Relaxed structures from a DFT study of gaseous InCpMe2; name: (cyclopentadienyl)dimethylindium

They can include metastable forms and fragments. An ion may have rearranged or come apart. Learned potentials proposed many of the starting structures.

The neutral form of InCpMe2 (7 C, 11 H and 1 In atoms, singlet), relaxed in ωB97X-D3(BJ):
19
pbc="F F F"
In 0.155 0.944 -0.086
C -1.363 -0.83 -0.461
C -0.16 -1.099 -1.235
C 0.663 -1.946 -0.445
C 0.002 -2.203 0.771
C -1.23 -1.523 0.771
H -2.272 -0.366 -0.851
H -0.025 -0.867 -2.294
H 1.643 -2.326 -0.739
H 0.404 -2.79 1.6
H -1.965 -1.521 1.579
C 1.291 0.869 1.708
H 0.85 1.535 2.466
H 2.323 1.202 1.518
H 1.307 -0.159 2.093
C -0.34 2.551 -1.419
H -0.961 2.183 -2.249
H -0.895 3.341 -0.89
H 0.572 3.006 -1.838

The cation of InCpMe2 (7 C, 11 H and 1 In atoms, charge +1, doublet), relaxed in ωB97X-D3(BJ):
19
pbc="F F F"
In 0.663 -0.469 0.87
C 0.001 -0.034 -1.791
C 0.17 1.317 -1.188
C -0.954 1.596 -0.43
C -1.861 0.487 -0.579
C -1.221 -0.53 -1.392
H 0.712 -0.511 -2.469
H 1.023 1.976 -1.358
H -1.162 2.521 0.111
H -2.867 0.423 -0.158
H -1.668 -1.481 -1.686
C 2.679 -0.303 0.302
H 3.298 -0.873 1.01
H 2.826 -0.7 -0.711
H 2.982 0.754 0.329
C -0.947 -0.974 2.115
H -1.497 -0.069 2.407
H -0.552 -1.462 3.018
H -1.624 -1.666 1.598

The anion of InCpMe2 (7 C, 11 H and 1 In atoms, charge -1, doublet), relaxed in ωB97X-D3(BJ):
19
pbc="F F F"
In 0.091 1.474 -0.304
C -0.241 -1.081 -1.93
C 0.899 -0.653 -1.163
C 0.806 -1.298 0.121
C -0.374 -2.047 0.143
C -1.018 -1.914 -1.123
H -0.463 -0.775 -2.956
H 1.815 -0.227 -1.584
H 1.531 -1.198 0.933
H -0.764 -2.601 1.003
H -1.985 -2.349 -1.396
C -1.824 1.141 0.713
H -1.661 1.057 1.801
H -2.254 0.195 0.347
H -2.536 1.961 0.521
C 1.774 2.014 1.039
H 1.78 3.093 1.271
H 1.681 1.453 1.987
H 2.742 1.757 0.577
